Relaxed structures from a DFT study of gaseous CHI3; name: triiodomethane

They can include metastable forms and fragments. An ion may have rearranged or come apart. Learned potentials proposed many of the starting structures.

The neutral form of CHI3 (1 C, 1 H and 3 I atoms, singlet), relaxed in ωB97X-D3(BJ):
5
pbc="F F F"
C -0.075 -0.134 -0.013
H -0.6 -1.076 -0.102
I -1.519 1.395 -0.166
I 0.871 -0.132 1.872
I 1.322 -0.053 -1.591

The cation of CHI3 (1 C, 1 H and 3 I atoms, charge +1, doublet), relaxed in ωB97X-D3(BJ):
5
pbc="F F F"
C -0.044 -0.232 -0.118
H -0.615 -1.154 -0.121
I -1.372 1.403 0.068
I 0.693 0.118 1.834
I 1.338 -0.135 -1.662

The anion of CHI3 (1 C, 1 H and 3 I atoms, charge -1, doublet), relaxed in ωB97X-D3(BJ):
5
pbc="F F F"
C 0.066 -0.173 0.005
H -0.554 -1.058 -0.102
I -1.948 1.638 -0.228
I 0.977 -0.247 1.91
I 1.459 -0.16 -1.584
